Relaxed structures from a DFT study of Sn on S's site in free-standing monolayer 2H-WS2

They can include metastable forms and reference structures, such as a clean host or a free molecule. Learned potentials proposed many of the starting structures, and made any amorphous part.

A slab (S71SnW36, charge +2), relaxed in r2SCAN+rVV10:
108
Lattice="19.0199 0 0 -9.5099 16.4717 0 0 0 19" pbc="T T F"
S -0.006 1.833 7.362
S 6.341 1.842 7.525
S 9.511 1.836 7.533
S 12.68 1.839 7.522
S 3.183 1.85 7.46
S 15.846 1.855 7.457
S -1.609 4.565 7.457
S 1.602 4.569 7.457
S 4.765 4.579 7.524
S 7.928 4.579 7.537
S 11.093 4.578 7.536
S 14.256 4.58 7.52
S -3.178 7.315 7.521
S -0.001 7.32 7.508
S 3.178 7.313 7.524
S 6.345 7.32 7.538
S 9.51 7.32 7.542
S 12.676 7.32 7.536
S -4.76 10.061 7.532
S -1.587 10.063 7.522
S 1.59 10.063 7.523
S 4.762 10.062 7.534
S 7.927 10.062 7.538
S 11.093 10.061 7.537
S -6.35 12.803 7.525
S -3.172 12.807 7.522
S 0.001 12.81 7.524
S 3.175 12.808 7.523
S 6.35 12.807 7.524
S 9.511 12.8 7.524
S -7.936 15.534 7.459
S 7.938 15.544 7.458
S -4.748 15.552 7.508
S -1.582 15.56 7.523
S 1.586 15.559 7.523
S 4.755 15.557 7.509
W 3.142 0.016 9.029
W 15.886 0.024 9.033
W 0.006 0.068 8.956
W -1.538 2.718 8.972
W 1.529 2.705 8.957
W -0.003 5.447 9.033
W 6.335 0.005 9.081
W 9.512 0.002 9.09
W 12.688 0.006 9.08
W 7.923 2.747 9.098
W 11.101 2.747 9.096
W 14.283 2.748 9.076
W 4.741 2.751 9.08
W 3.162 5.469 9.076
W 6.342 5.491 9.1
W 9.511 5.49 9.105
W 12.681 5.49 9.097
W 15.856 5.473 9.075
W -1.586 8.225 9.079
W 1.586 8.224 9.08
W 4.755 8.229 9.098
W 7.926 8.235 9.106
W 11.096 8.234 9.105
W 14.266 8.229 9.096
W -3.171 10.978 9.089
W 0.001 10.976 9.085
W 3.173 10.979 9.09
W 6.345 10.984 9.098
W 9.51 10.979 9.101
W 12.677 10.981 9.098
W -4.762 13.727 9.081
W -1.587 13.727 9.085
W 1.59 13.728 9.086
W 4.765 13.731 9.08
W 7.939 13.743 9.077
W 11.083 13.734 9.08
S 3.087 1.813 10.6
S 6.324 1.829 10.648
S 12.702 1.829 10.646
S 15.938 1.831 10.589
S -1.542 4.499 10.589
S 1.534 4.495 10.59
S 4.744 4.572 10.649
S 14.278 4.568 10.647
S -3.158 7.302 10.646
S -0.002 7.278 10.621
S 3.158 7.3 10.647
S -1.582 10.055 10.647
S 1.583 10.055 10.648
S -6.347 12.825 10.648
S -3.175 12.815 10.647
S 0.001 12.81 10.647
S 3.178 12.817 10.648
S 6.351 12.832 10.648
S 9.507 12.822 10.65
S -7.952 15.636 10.599
S -4.783 15.572 10.622
S -1.591 15.558 10.648
S 1.595 15.559 10.648
S 4.791 15.579 10.622
S 7.969 15.64 10.59
S 9.513 1.828 10.658
S 7.923 4.572 10.667
S 11.101 4.571 10.666
S 6.336 7.319 10.667
S 9.511 7.32 10.671
S 12.686 7.317 10.665
S -4.752 10.064 10.658
S 4.754 10.066 10.659
S 7.924 10.069 10.667
S 11.097 10.068 10.667
Sn 0.415 1.58 11.638

A slab (S71SnW36, charge +2), relaxed in r2SCAN+rVV10:
108
Lattice="19.0199 0 0 -9.5099 16.4717 0 0 0 19" pbc="T T F"
S -0.007 1.826 7.36
S 3.187 1.843 7.452
S 6.342 1.842 7.525
S 9.512 1.837 7.533
S 12.682 1.839 7.523
S 15.85 1.853 7.46
S -1.61 4.567 7.46
S 1.605 4.582 7.452
S 4.767 4.582 7.521
S 7.93 4.58 7.538
S 11.095 4.58 7.538
S 14.258 4.582 7.524
S -3.179 7.314 7.527
S -0.003 7.326 7.51
S 3.181 7.315 7.525
S 6.346 7.322 7.538
S 9.512 7.322 7.544
S 12.677 7.322 7.54
S -4.76 10.062 7.536
S -1.589 10.065 7.525
S 1.589 10.064 7.525
S 4.762 10.063 7.534
S 7.929 10.063 7.538
S 11.095 10.062 7.539
S -6.349 12.806 7.527
S -3.172 12.807 7.525
S 0 12.811 7.525
S 3.174 12.809 7.523
S 6.349 12.808 7.523
S 9.512 12.802 7.524
S -7.944 15.538 7.459
S 7.945 15.544 7.46
S -4.751 15.551 7.509
S -1.584 15.561 7.524
S 1.586 15.56 7.523
S 4.756 15.557 7.507
W 1.53 2.712 8.934
W 3.135 0.013 9.031
W 15.887 0.021 9.033
W 0.005 0.062 8.971
W -1.529 2.718 8.971
W -0.005 5.452 9.032
W 6.333 0.006 9.081
W 9.511 0.003 9.09
W 12.69 0.006 9.079
W 7.923 2.748 9.098
W 11.102 2.748 9.097
W 14.285 2.748 9.077
W 4.74 2.753 9.076
W 3.169 5.472 9.077
W 6.344 5.492 9.1
W 9.512 5.491 9.106
W 12.681 5.491 9.101
W 15.857 5.472 9.082
W -1.587 8.228 9.083
W 1.587 8.225 9.082
W 4.757 8.232 9.099
W 7.927 8.237 9.106
W 11.096 8.236 9.108
W 14.266 8.231 9.101
W -3.172 10.979 9.093
W 0.001 10.977 9.087
W 3.174 10.98 9.091
W 6.346 10.985 9.097
W 9.511 10.982 9.101
W 12.677 10.983 9.101
W -4.762 13.727 9.083
W -1.588 13.728 9.087
W 1.589 13.728 9.086
W 4.765 13.731 9.079
W 7.938 13.742 9.076
W 11.083 13.74 9.082
S 3.082 1.816 10.59
S 6.321 1.83 10.647
S 12.703 1.828 10.647
S 15.94 1.829 10.589
S -1.534 4.499 10.597
S 1.529 4.504 10.591
S 4.748 4.571 10.649
S -0.002 7.283 10.624
S 3.161 7.303 10.647
S 1.585 10.057 10.649
S 0.001 12.812 10.648
S 3.178 12.818 10.648
S 6.35 12.832 10.647
S 9.508 12.826 10.65
S -7.964 15.639 10.598
S -4.787 15.573 10.623
S -1.592 15.56 10.648
S 1.596 15.56 10.648
S 4.792 15.578 10.622
S 7.969 15.634 10.589
S 9.513 1.829 10.659
S 7.925 4.573 10.667
S 11.1 4.572 10.667
S 14.277 4.565 10.65
S -3.158 7.304 10.651
S 6.338 7.321 10.667
S 9.511 7.321 10.672
S 12.685 7.318 10.669
S -4.753 10.067 10.662
S -1.582 10.058 10.651
S 4.755 10.068 10.659
S 7.925 10.072 10.667
S 11.096 10.071 10.669
S -6.348 12.829 10.65
S -3.175 12.817 10.65
Sn 0.414 2.049 11.64

A slab (S71SnW36, charge +2, net moment 2 μB), relaxed in r2SCAN+rVV10:
108
Lattice="19.0199 0 0 -9.5099 16.4717 0 0 0 19" pbc="T T F"
S 0.021 1.83 7.451
S 3.188 1.835 7.51
S 15.851 1.844 7.51
S -1.589 4.551 7.531
S 1.605 4.59 7.501
S 4.773 4.58 7.548
S 4.746 15.548 7.537
S 7.929 15.533 7.499
S -7.939 15.556 7.529
S 6.347 1.834 7.559
S 9.517 1.833 7.57
S 12.686 1.836 7.562
S 7.939 4.577 7.569
S 11.107 4.578 7.579
S 14.274 4.576 7.576
S -3.171 7.302 7.583
S -0.002 7.318 7.557
S 3.18 7.325 7.552
S 6.353 7.323 7.566
S 9.524 7.321 7.582
S 12.688 7.317 7.59
S -4.758 10.059 7.592
S -1.593 10.058 7.577
S 1.583 10.063 7.562
S 4.762 10.063 7.562
S 7.936 10.063 7.573
S 11.102 10.064 7.587
S -6.352 12.812 7.582
S -3.18 12.807 7.579
S -0.007 12.806 7.568
S 3.166 12.804 7.555
S 6.345 12.801 7.552
S 9.52 12.805 7.568
S -4.759 15.554 7.564
S -1.589 15.555 7.567
S 1.58 15.556 7.559
W 18.966 0.051 9.029
W -1.532 2.669 9.034
W 1.572 2.753 9.028
W 3.146 0.025 9.093
W 6.334 0.007 9.123
W 9.509 -0.001 9.126
W 15.869 0.001 9.072
W 7.929 2.745 9.129
W 11.105 2.744 9.133
W 14.285 2.737 9.121
W 4.75 2.751 9.106
W -3.151 5.461 9.136
W 0.018 5.457 9.088
W 3.179 5.485 9.1
W 6.349 5.493 9.124
W 9.517 5.488 9.139
W 12.692 5.483 9.146
W -1.58 8.22 9.133
W 1.59 8.228 9.116
W 4.759 8.232 9.122
W 7.933 8.234 9.136
W 11.102 8.235 9.15
W -3.171 10.979 9.144
W -0.002 10.973 9.129
W 3.174 10.976 9.12
W 6.345 10.982 9.125
W 9.511 10.981 9.14
W -4.767 13.732 9.136
W -1.588 13.725 9.131
W 1.586 13.726 9.12
W 4.757 13.722 9.108
W 7.928 13.73 9.11
W 11.079 13.748 9.131
W 3.176 16.47 9.113
W -4.748 8.224 9.152
W -6.341 10.984 9.151
S 3.117 1.843 10.647
S 15.919 1.798 10.645
S -1.516 4.477 10.646
S 1.578 4.539 10.646
S 7.927 15.599 10.645
S -7.982 15.651 10.647
S 6.327 1.836 10.68
S 9.514 1.827 10.689
S 12.7 1.819 10.683
S 4.754 4.574 10.672
S 7.925 4.572 10.692
S 11.103 4.567 10.701
S 14.285 4.554 10.697
S -3.149 7.294 10.701
S 0.012 7.285 10.67
S 3.171 7.307 10.675
S 6.341 7.319 10.689
S 9.512 7.317 10.703
S 12.688 7.312 10.711
S -4.752 10.064 10.709
S -1.579 10.055 10.695
S 1.589 10.055 10.682
S 4.757 10.064 10.683
S 7.923 10.068 10.695
S 11.094 10.07 10.709
S -6.355 12.834 10.7
S -3.175 12.818 10.697
S 0.004 12.809 10.685
S 3.176 12.812 10.676
S 6.342 12.821 10.676
S 9.502 12.826 10.689
S -4.782 15.578 10.674
S -1.591 15.561 10.687
S 1.593 15.555 10.679
S 4.777 15.562 10.656
Sn 0.104 1.823 11.549

A slab (S71SnW36, net moment 2 μB), relaxed in r2SCAN+rVV10:
108
Lattice="19.0199 0 0 -9.5099 16.4717 0 0 0 19" pbc="T T F"
S 0.002 1.83 7.543
S 3.177 1.831 7.559
S 6.34 1.832 7.588
S 9.509 1.831 7.59
S 12.68 1.832 7.583
S 15.845 1.832 7.555
S -1.588 4.58 7.556
S 1.59 4.579 7.558
S 4.757 4.576 7.587
S 7.925 4.575 7.591
S 11.094 4.575 7.589
S 14.264 4.577 7.582
S -3.171 7.321 7.584
S 0.001 7.322 7.581
S 3.173 7.319 7.587
S 6.34 7.32 7.592
S 9.51 7.32 7.591
S 12.68 7.321 7.589
S -4.756 10.066 7.589
S -1.585 10.067 7.586
S 1.587 10.066 7.587
S 4.757 10.065 7.59
S 7.926 10.065 7.591
S 11.096 10.066 7.59
S -6.341 12.81 7.587
S -3.17 12.811 7.587
S 0.001 12.811 7.587
S 3.171 12.81 7.586
S 6.343 12.809 7.585
S 9.512 12.809 7.585
S -7.922 15.55 7.559
S -4.753 15.555 7.584
S -1.584 15.557 7.588
S 1.585 15.557 7.586
S 4.755 15.555 7.58
S 7.926 15.551 7.557
W 0.001 0.02 9.095
W 3.158 0.007 9.132
W 6.339 0.001 9.149
W 12.683 0.001 9.145
W 15.864 0.007 9.128
W -1.567 2.736 9.094
W 1.569 2.736 9.096
W 4.748 2.745 9.144
W 14.272 2.745 9.138
W -3.166 5.485 9.139
W 0 5.476 9.129
W 3.166 5.484 9.143
W 12.681 5.49 9.149
W -1.585 8.234 9.145
W 1.586 8.233 9.147
W 0.001 10.98 9.149
W -7.927 13.732 9.143
W -4.757 13.727 9.148
W 1.587 13.727 9.149
W 4.759 13.727 9.146
W 7.93 13.733 9.141
W 9.511 0 9.151
W 7.923 2.744 9.154
W 11.097 2.744 9.15
W 6.339 5.489 9.153
W 9.51 5.489 9.153
W -4.753 8.234 9.151
W 4.754 8.234 9.153
W 7.925 8.236 9.154
W 11.096 8.235 9.153
W -6.34 10.983 9.153
W -3.169 10.981 9.15
W 3.171 10.981 9.151
W 6.342 10.983 9.152
W 9.511 10.982 9.152
W -1.585 13.726 9.15
S 3.13 1.828 10.693
S 6.331 1.829 10.712
S 9.512 1.829 10.714
S 12.691 1.83 10.707
S 15.889 1.828 10.689
S -1.564 4.544 10.689
S 1.562 4.543 10.692
S 4.748 4.572 10.71
S 7.924 4.574 10.716
S 11.098 4.574 10.714
S 14.272 4.571 10.705
S -3.164 7.312 10.708
S 0 7.307 10.7
S 3.165 7.313 10.711
S 6.339 7.32 10.716
S 9.511 7.32 10.716
S 12.683 7.319 10.714
S -4.753 10.065 10.714
S -1.583 10.063 10.711
S 1.585 10.063 10.711
S 4.755 10.067 10.715
S 7.926 10.068 10.716
S 11.096 10.067 10.715
S -6.344 12.819 10.711
S -3.171 12.812 10.712
S 0.002 12.811 10.712
S 3.174 12.814 10.711
S 6.345 12.82 10.709
S 9.511 12.819 10.708
S -7.942 15.592 10.692
S -4.766 15.563 10.703
S -1.586 15.557 10.713
S 1.59 15.557 10.71
S 4.768 15.564 10.699
S 7.943 15.592 10.69
Sn -0.002 1.831 11.457

A slab (S71SnW36), relaxed in r2SCAN+rVV10:
108
Lattice="19.0199 0 0 -9.5099 16.4717 0 0 0 19" pbc="T T F"
S 0.023 1.846 7.531
S 15.826 1.834 7.542
S 7.921 15.538 7.547
S 3.204 1.83 7.557
S 6.357 1.829 7.584
S 9.514 1.83 7.592
S 12.67 1.832 7.584
S -1.575 4.542 7.591
S 1.602 4.599 7.561
S 4.778 4.589 7.575
S 7.943 4.583 7.594
S 11.107 4.582 7.604
S 14.276 4.58 7.608
S -3.167 7.299 7.623
S -0.004 7.312 7.603
S 3.178 7.333 7.587
S 6.355 7.333 7.596
S 9.525 7.331 7.612
S 12.69 7.324 7.623
S -4.761 10.063 7.629
S -1.596 10.055 7.616
S 1.577 10.061 7.598
S 4.759 10.068 7.595
S 7.937 10.075 7.608
S 11.101 10.075 7.624
S -6.358 12.825 7.625
S -3.184 12.805 7.615
S -0.014 12.801 7.6
S 3.157 12.8 7.586
S 6.34 12.804 7.589
S 9.519 12.821 7.613
S -1.591 15.549 7.595
S 1.57 15.548 7.584
S 4.729 15.54 7.563
S -7.95 15.584 7.593
S -4.761 15.554 7.6
W 3.169 0.041 9.144
W 18.92 0.074 9.096
W 17.435 2.622 9.093
W 14.266 2.731 9.147
W 1.616 2.753 9.1
W 4.771 2.756 9.132
W 0.033 5.464 9.145
W 3.188 5.495 9.134
W 4.746 13.72 9.141
W 3.159 16.466 9.139
W 6.326 16.466 9.112
W 6.338 0.004 9.155
W 7.933 2.748 9.154
W 11.097 2.743 9.157
W -3.151 5.456 9.173
W 6.354 5.498 9.151
W 9.52 5.494 9.167
W 12.689 5.485 9.176
W -4.747 8.227 9.19
W -1.581 8.22 9.177
W 1.588 8.229 9.157
W 4.761 8.239 9.156
W 7.933 8.243 9.168
W 11.102 8.241 9.184
W -6.343 10.993 9.191
W -3.173 10.978 9.183
W -0.004 10.974 9.167
W 3.166 10.977 9.156
W 6.34 10.985 9.161
W 9.511 10.993 9.179
W -4.765 13.736 9.176
W -1.592 13.725 9.166
W 1.577 13.721 9.152
W 7.915 13.738 9.152
W -7.943 13.762 9.177
W -0.005 16.469 9.153
S 6.34 1.838 10.711
S 9.511 1.827 10.718
S 12.682 1.816 10.711
S 15.86 1.783 10.698
S 3.172 1.856 10.701
S -1.525 4.459 10.688
S 14.278 4.55 10.728
S 1.608 4.554 10.7
S 4.766 4.58 10.702
S 7.93 4.576 10.72
S 11.1 4.567 10.73
S -3.152 7.289 10.742
S 0.012 7.292 10.72
S 3.177 7.313 10.713
S 6.344 7.323 10.722
S 9.512 7.322 10.736
S 12.686 7.313 10.746
S -4.754 10.066 10.75
S -1.581 10.056 10.738
S 1.587 10.058 10.723
S 4.754 10.067 10.721
S 7.921 10.074 10.733
S 11.092 10.075 10.748
S -6.356 12.842 10.743
S -3.175 12.818 10.737
S -0.001 12.81 10.724
S 3.166 12.81 10.712
S 6.33 12.822 10.714
S 9.496 12.837 10.733
S -4.769 15.579 10.719
S -1.59 15.561 10.721
S 1.583 15.553 10.711
S 4.749 15.554 10.692
S 7.892 15.599 10.699
S -7.989 15.671 10.689
Sn 0.112 1.902 11.469

A slab (S71SnW36, charge +1, net moment 1 μB), relaxed in r2SCAN+rVV10:
108
Lattice="19.0199 0 0 -9.5099 16.4717 0 0 0 19" pbc="T T F"
S -0.008 1.845 7.464
S 3.193 1.84 7.511
S 15.824 1.836 7.513
S -1.598 4.582 7.528
S 1.594 4.564 7.542
S -7.939 15.548 7.529
S 7.947 15.559 7.543
S 6.35 1.834 7.565
S 9.509 1.832 7.575
S 12.668 1.832 7.565
S 4.759 4.585 7.578
S 7.924 4.583 7.585
S 11.087 4.583 7.58
S 14.252 4.586 7.566
S -3.176 7.321 7.579
S 0.003 7.314 7.581
S 3.175 7.31 7.594
S 6.34 7.326 7.598
S 9.505 7.33 7.596
S 12.673 7.329 7.587
S -4.76 10.066 7.589
S -1.584 10.059 7.585
S 1.592 10.057 7.592
S 4.762 10.063 7.602
S 7.925 10.071 7.603
S 11.089 10.071 7.596
S -6.349 12.809 7.581
S -3.168 12.802 7.577
S 0.005 12.802 7.582
S 3.177 12.803 7.588
S 6.354 12.814 7.595
S 9.507 12.813 7.593
S -4.743 15.547 7.555
S 4.754 15.549 7.568
S -1.578 15.551 7.57
S 1.586 15.551 7.574
W 0.028 0.084 9.049
W 1.575 2.675 9.043
W 17.432 2.714 9.043
W 3.161 0.015 9.09
W 6.343 0.001 9.125
W 9.512 -0.001 9.136
W 12.682 0.004 9.13
W 15.866 0.026 9.101
W 4.753 2.742 9.122
W 7.925 2.746 9.14
W 11.093 2.747 9.138
W 14.263 2.749 9.116
W -0.007 5.452 9.111
W 3.164 5.466 9.142
W 12.674 5.494 9.142
W 15.847 5.478 9.126
W -1.586 8.224 9.144
W -3.17 10.977 9.147
W 0.002 10.973 9.149
W -7.93 13.746 9.14
W -4.756 13.727 9.133
W -1.584 13.724 9.138
W 1.589 13.725 9.144
W 4.763 13.731 9.146
W 7.939 13.752 9.15
W 6.34 5.49 9.152
W 9.508 5.493 9.152
W 1.586 8.221 9.151
W 4.754 8.229 9.164
W 7.924 8.24 9.165
W 11.093 8.241 9.158
W 14.263 8.233 9.15
W -6.343 10.987 9.154
W 3.173 10.977 9.158
W 6.345 10.989 9.166
W 9.51 10.989 9.163
S 3.139 1.811 10.661
S 6.333 1.825 10.692
S 9.51 1.827 10.701
S 12.688 1.832 10.691
S 15.879 1.833 10.661
S -1.567 4.51 10.663
S 1.54 4.48 10.663
S 4.75 4.559 10.703
S 7.924 4.569 10.712
S 11.095 4.572 10.708
S 14.265 4.568 10.692
S -3.167 7.301 10.703
S -0.004 7.282 10.693
S 3.16 7.295 10.715
S 6.338 7.315 10.725
S 9.511 7.32 10.722
S 12.681 7.318 10.715
S -4.754 10.066 10.713
S -1.585 10.055 10.709
S 1.583 10.055 10.715
S 4.755 10.066 10.725
S 7.927 10.073 10.729
S 11.098 10.073 10.723
S -6.341 12.831 10.705
S -3.172 12.815 10.702
S 0 12.811 10.705
S 3.175 12.818 10.711
S 6.35 12.837 10.716
S 9.515 12.835 10.715
S -7.936 15.634 10.661
S -4.769 15.569 10.675
S -1.588 15.558 10.695
S 1.591 15.56 10.699
S 4.776 15.577 10.684
S 7.967 15.657 10.661
Sn -0.031 1.924 11.536

A slab (S71SnW36, charge +1, net moment 3 μB), relaxed in r2SCAN+rVV10:
108
Lattice="19.0199 0 0 -9.5099 16.4717 0 0 0 19" pbc="T T F"
S 0.002 1.832 7.534
S 3.18 1.831 7.548
S 15.843 1.83 7.545
S -1.586 4.58 7.544
S 1.589 4.579 7.546
S -7.923 15.549 7.547
S 7.926 15.549 7.546
S 6.341 1.831 7.577
S 9.51 1.834 7.581
S 12.681 1.832 7.574
S 4.758 4.578 7.576
S 7.928 4.575 7.583
S 11.093 4.575 7.581
S 14.264 4.579 7.574
S -3.173 7.32 7.574
S 0.001 7.326 7.57
S 3.176 7.319 7.576
S 6.34 7.319 7.582
S 9.511 7.322 7.584
S 12.682 7.32 7.581
S -4.755 10.068 7.581
S -1.583 10.066 7.576
S 1.585 10.065 7.577
S 4.757 10.067 7.581
S 7.928 10.064 7.582
S 11.094 10.064 7.582
S -6.339 12.809 7.577
S -3.17 12.809 7.578
S 0.001 12.813 7.578
S 3.172 12.809 7.577
S 6.341 12.808 7.576
S 9.511 12.81 7.575
S -4.751 15.558 7.573
S -1.581 15.556 7.578
S 1.583 15.556 7.577
S 4.753 15.557 7.571
W 0.001 0.023 9.083
W 3.155 0.006 9.118
W 6.344 -0.001 9.137
W 9.511 0.005 9.141
W 12.679 -0.001 9.135
W 15.867 0.006 9.116
W -1.571 2.734 9.081
W 1.573 2.734 9.082
W 4.75 2.75 9.132
W 7.92 2.742 9.143
W 11.102 2.742 9.142
W 14.272 2.75 9.129
W -3.16 5.482 9.128
W 0.001 5.481 9.116
W 3.162 5.482 9.13
W 6.344 5.487 9.143
W 9.511 5.495 9.145
W 12.678 5.487 9.141
W -4.752 8.239 9.141
W -1.588 8.231 9.135
W 1.591 8.231 9.135
W 4.755 8.239 9.142
W 7.921 8.233 9.145
W 11.101 8.233 9.145
W -3.164 10.978 9.14
W 0.001 10.985 9.139
W 3.167 10.978 9.14
W 6.346 10.98 9.142
W 9.511 10.987 9.142
W 12.676 10.98 9.143
W -7.923 13.73 9.131
W -4.756 13.733 9.137
W -1.589 13.724 9.14
W 1.591 13.724 9.139
W 4.758 13.733 9.135
W 7.925 13.73 9.13
S 3.132 1.828 10.679
S 6.329 1.828 10.7
S 9.511 1.831 10.704
S 12.694 1.829 10.698
S 15.889 1.827 10.677
S -1.559 4.541 10.677
S 1.561 4.541 10.678
S 4.748 4.574 10.697
S 7.926 4.573 10.705
S 11.097 4.573 10.704
S 14.274 4.573 10.694
S -3.164 7.31 10.697
S 0.001 7.308 10.687
S 3.166 7.311 10.698
S 6.337 7.318 10.705
S 9.511 7.323 10.707
S 12.686 7.318 10.704
S -4.753 10.068 10.703
S -1.581 10.061 10.699
S 1.583 10.061 10.7
S 4.755 10.068 10.703
S 7.927 10.068 10.705
S 11.095 10.067 10.705
S -6.342 12.82 10.698
S -3.173 12.812 10.7
S 0.001 12.813 10.701
S 3.175 12.813 10.699
S 6.344 12.82 10.697
S 9.511 12.822 10.695
S -7.944 15.593 10.677
S -4.766 15.566 10.689
S -1.585 15.557 10.701
S 1.588 15.557 10.7
S 4.768 15.566 10.687
S 7.946 15.594 10.677
Sn 0 1.838 11.466

A slab (S71SnW36, net moment 2 μB), relaxed in HSE06:
108
Lattice="18.9535 0 0 -9.4768 16.4142 0 0 0 19" pbc="T T F"
S 0 1.824 7.541
S 3.167 1.826 7.556
S 6.32 1.826 7.587
S 9.477 1.826 7.594
S 12.634 1.826 7.588
S 15.787 1.826 7.557
S -1.585 4.566 7.557
S 1.585 4.565 7.556
S 4.742 4.562 7.587
S 7.899 4.56 7.595
S 11.056 4.56 7.595
S 14.212 4.561 7.588
S -3.162 7.295 7.588
S 0 7.298 7.583
S 3.162 7.296 7.587
S 6.319 7.296 7.595
S 9.477 7.295 7.598
S 12.635 7.295 7.595
S -4.74 10.03 7.594
S -1.58 10.032 7.589
S 1.581 10.032 7.589
S 4.74 10.03 7.594
S 7.898 10.03 7.595
S 11.056 10.029 7.595
S -6.319 12.763 7.587
S -3.158 12.765 7.589
S 0 12.767 7.59
S 3.159 12.766 7.589
S 6.32 12.764 7.588
S 9.477 12.763 7.587
S -7.895 15.494 7.556
S -4.736 15.501 7.582
S -1.578 15.503 7.589
S 1.579 15.503 7.589
S 4.737 15.501 7.583
S 7.895 15.495 7.557
W 0 0.017 9.088
W 3.147 0.007 9.124
W 6.316 0.001 9.143
W 9.477 0 9.149
W 12.638 0.001 9.144
W 15.808 0.007 9.124
W -1.565 2.727 9.088
W 1.565 2.727 9.088
W 4.732 2.736 9.138
W 14.222 2.735 9.139
W -3.155 5.466 9.138
W 0 5.457 9.124
W 3.156 5.466 9.138
W -1.58 8.205 9.144
W 1.58 8.205 9.144
W -3.159 10.943 9.149
W 0 10.942 9.147
W 3.159 10.943 9.149
W -7.9 13.684 9.138
W -4.74 13.679 9.143
W -1.58 13.679 9.147
W 1.581 13.679 9.147
W 4.741 13.679 9.144
W 7.901 13.684 9.138
W 7.895 2.735 9.151
W 11.058 2.735 9.152
W 6.317 5.471 9.151
W 9.477 5.471 9.155
W 12.637 5.471 9.152
W -4.737 8.206 9.152
W 4.737 8.206 9.151
W 7.897 8.207 9.155
W 11.057 8.207 9.155
W -6.318 10.944 9.151
W 6.319 10.945 9.151
W 9.477 10.944 9.151
S 3.12 1.821 10.681
S 6.307 1.823 10.702
S 9.477 1.822 10.708
S 12.646 1.823 10.703
S 15.833 1.821 10.682
S -1.558 4.528 10.682
S 1.558 4.528 10.682
S 4.731 4.555 10.7
S 7.895 4.558 10.711
S 11.059 4.558 10.711
S 14.223 4.555 10.701
S -3.153 7.287 10.703
S 0 7.28 10.692
S 3.153 7.286 10.702
S 6.315 7.294 10.711
S 9.477 7.295 10.713
S 12.639 7.294 10.711
S -4.737 10.032 10.708
S -1.578 10.027 10.705
S 1.579 10.027 10.705
S 4.738 10.031 10.708
S 7.897 10.034 10.711
S 11.057 10.034 10.711
S -6.322 12.776 10.702
S -3.161 12.769 10.704
S 0 12.767 10.705
S 3.162 12.769 10.705
S 6.323 12.776 10.703
S 9.477 12.775 10.701
S -7.914 15.537 10.682
S -4.751 15.51 10.691
S -1.583 15.503 10.704
S 1.583 15.503 10.705
S 4.752 15.51 10.692
S 7.915 15.537 10.682
Sn 0.001 1.824 11.459

A slab (S71SnW36), relaxed in HSE06:
108
Lattice="18.9535 0 0 -9.4768 16.4142 0 0 0 19" pbc="T T F"
S 0.023 1.838 7.53
S 15.773 1.83 7.541
S 7.893 15.482 7.543
S 3.191 1.824 7.557
S 6.334 1.823 7.581
S 9.481 1.825 7.588
S 12.627 1.827 7.581
S -1.569 4.524 7.592
S 1.596 4.585 7.559
S 4.762 4.573 7.572
S 7.916 4.567 7.591
S 11.069 4.567 7.602
S 14.227 4.564 7.608
S -3.157 7.273 7.623
S -0.005 7.286 7.6
S 3.166 7.308 7.583
S 6.334 7.308 7.592
S 9.493 7.305 7.609
S 12.646 7.298 7.622
S -4.745 10.027 7.629
S -1.592 10.019 7.614
S 1.57 10.026 7.594
S 4.742 10.034 7.59
S 7.91 10.039 7.604
S 11.063 10.039 7.623
S -6.337 12.78 7.623
S -3.175 12.761 7.613
S -0.017 12.756 7.596
S 3.145 12.755 7.58
S 6.318 12.759 7.583
S 9.486 12.776 7.61
S -7.924 15.53 7.593
S -4.748 15.501 7.598
S -1.588 15.495 7.592
S 1.562 15.494 7.579
S 4.71 15.485 7.556
W 3.155 0.041 9.138
W 6.315 0.004 9.147
W 18.85 0.068 9.089
W 17.375 2.612 9.088
W 1.609 2.749 9.095
W 4.754 2.748 9.125
W 7.905 2.739 9.145
W 11.059 2.734 9.15
W 14.217 2.721 9.142
W 0.032 5.445 9.14
W 3.178 5.478 9.126
W 6.333 5.48 9.143
W 1.582 8.201 9.149
W 4.745 8.212 9.147
W 3.154 10.939 9.146
W 1.57 13.673 9.142
W 4.728 13.672 9.13
W 7.886 13.689 9.144
W -0.005 16.412 9.144
W 3.148 16.408 9.129
W 6.302 16.406 9.101
W -3.14 5.437 9.17
W 9.487 5.475 9.159
W 12.645 5.466 9.17
W -4.731 8.198 9.185
W -1.576 8.191 9.171
W 7.906 8.215 9.16
W 11.064 8.212 9.178
W -3.163 10.94 9.177
W -0.005 10.936 9.159
W 6.318 10.946 9.152
W -6.322 10.955 9.185
W 9.477 10.955 9.172
W -7.917 13.714 9.171
W -4.75 13.689 9.17
W -1.588 13.677 9.158
S 6.318 1.832 10.698
S 9.477 1.82 10.705
S 12.637 1.808 10.698
S 15.805 1.771 10.686
S 3.163 1.852 10.69
S -1.519 4.445 10.68
S 1.606 4.544 10.69
S 14.227 4.533 10.719
S 4.751 4.566 10.69
S 7.902 4.56 10.707
S 11.06 4.55 10.718
S -3.142 7.264 10.733
S 0.013 7.268 10.708
S 3.167 7.29 10.7
S 6.321 7.298 10.708
S 9.478 7.296 10.724
S 12.641 7.287 10.736
S -4.738 10.031 10.739
S -1.576 10.022 10.726
S 1.581 10.023 10.71
S 4.736 10.033 10.706
S 7.892 10.039 10.72
S 11.052 10.04 10.737
S -6.335 12.797 10.733
S -3.164 12.774 10.726
S -0.001 12.766 10.711
S 3.154 12.766 10.697
S 6.306 12.777 10.7
S 9.461 12.792 10.721
S -4.753 15.526 10.707
S -1.585 15.507 10.708
S 1.576 15.499 10.696
S 4.731 15.499 10.677
S 7.858 15.542 10.687
S -7.963 15.614 10.68
Sn 0.118 1.895 11.47
